Relaxed crystal structures

MoCr2 (Fd-3m), relaxed in r2SCAN+rVV10:
{"group": "Fd-3m", "origin": 2, "cell": {"a": 6.753}, "sites": [["Mo", "8a", 0.125, 0.125, 0.125], ["Cr", "16d", 0.5, 0.5, 0.5]]}

MoPd2 (Immm), relaxed in r2SCAN+rVV10:
{"group": "Immm", "cell": {"a": 2.731, "b": 3.936, "c": 8.179}, "sites": [["Mo", "2a", 0, 0, 0], ["Pd", "4i", 0, 0, 0.3344]]}

MoSn2 (P6222), relaxed in r2SCAN+rVV10:
{"group": "P6_222", "cell": {"a": 5.492, "c": 14.195}, "sites": [["Mo", "3a", 0, 0, 0], ["Mo", "3c", 0.5, 0, 0], ["Sn", "6f", 0.5, 0, 0.3969], ["Sn", "6j", 0.1675, 0.335, 0.5]]}

MoSn2 (P6222), relaxed in vdW-DF-cx:
{"group": "P6_222", "cell": {"a": 5.479, "c": 14.176}, "sites": [["Mo", "3a", 0, 0, 0], ["Mo", "3c", 0.5, 0, 0], ["Sn", "6f", 0.5, 0, 0.3966], ["Sn", "6j", 0.1684, 0.3368, 0.5]]}

MoNi2 (Immm), relaxed in r2SCAN+rVV10:
{"group": "Immm", "cell": {"a": 2.59, "b": 3.623, "c": 7.619}, "sites": [["Mo", "2a", 0, 0, 0], ["Ni", "4i", 0, 0, 0.3304]]}

MoPt2 (Immm), relaxed in r2SCAN+rVV10:
{"group": "Immm", "cell": {"a": 2.752, "b": 3.941, "c": 8.281}, "sites": [["Mo", "2a", 0, 0, 0], ["Pt", "4i", 0, 0, 0.3366]]}

MoBe2 (P63/mmc), relaxed in r2SCAN+rVV10:
{"group": "P6_3/mmc", "cell": {"a": 4.431, "c": 7.281}, "sites": [["Mo", "4f", "1/3", "2/3", 0.0623], ["Be", "2a", 0, 0, 0], ["Be", "6h", 0.8303, 0.6606, 0.25]]}

MoGe2 (Pnma), relaxed in r2SCAN+rVV10:
{"group": "Pnma", "cell": {"a": 6.33, "b": 3.451, "c": 8.556}, "sites": [["Mo", "4c", 0.2498, 0.25, 0.1712], ["Ge", "4c", 0.0633, 0.25, 0.8686], ["Ge", "4c", 0.1352, 0.25, 0.4597]]}

MoP2 (Cmc21), relaxed in r2SCAN+rVV10:
{"group": "Cmc2_1", "cell": {"a": 3.154, "b": 11.181, "c": 4.989}, "sites": [["Mo", "4a", 0, 0.0934, 0], ["P", "4a", 0, 0.2991, 0.1971], ["P", "4a", 0, 0.4308, 0.8811]]}

MoSi2 (I4/mmm), relaxed in r2SCAN+rVV10:
{"group": "I4/mmm", "cell": {"a": 3.196, "c": 7.81}, "sites": [["Mo", "2a", 0, 0, 0], ["Si", "4e", 0, 0, 0.3352]]}

NbBe2 (P63/mmc), relaxed in r2SCAN+rVV10:
{"group": "P6_3/mmc", "cell": {"a": 4.634, "c": 7.429}, "sites": [["Nb", "4f", "1/3", "2/3", 0.0669], ["Be", "2a", 0, 0, 0], ["Be", "6h", 0.8278, 0.6556, 0.25]]}
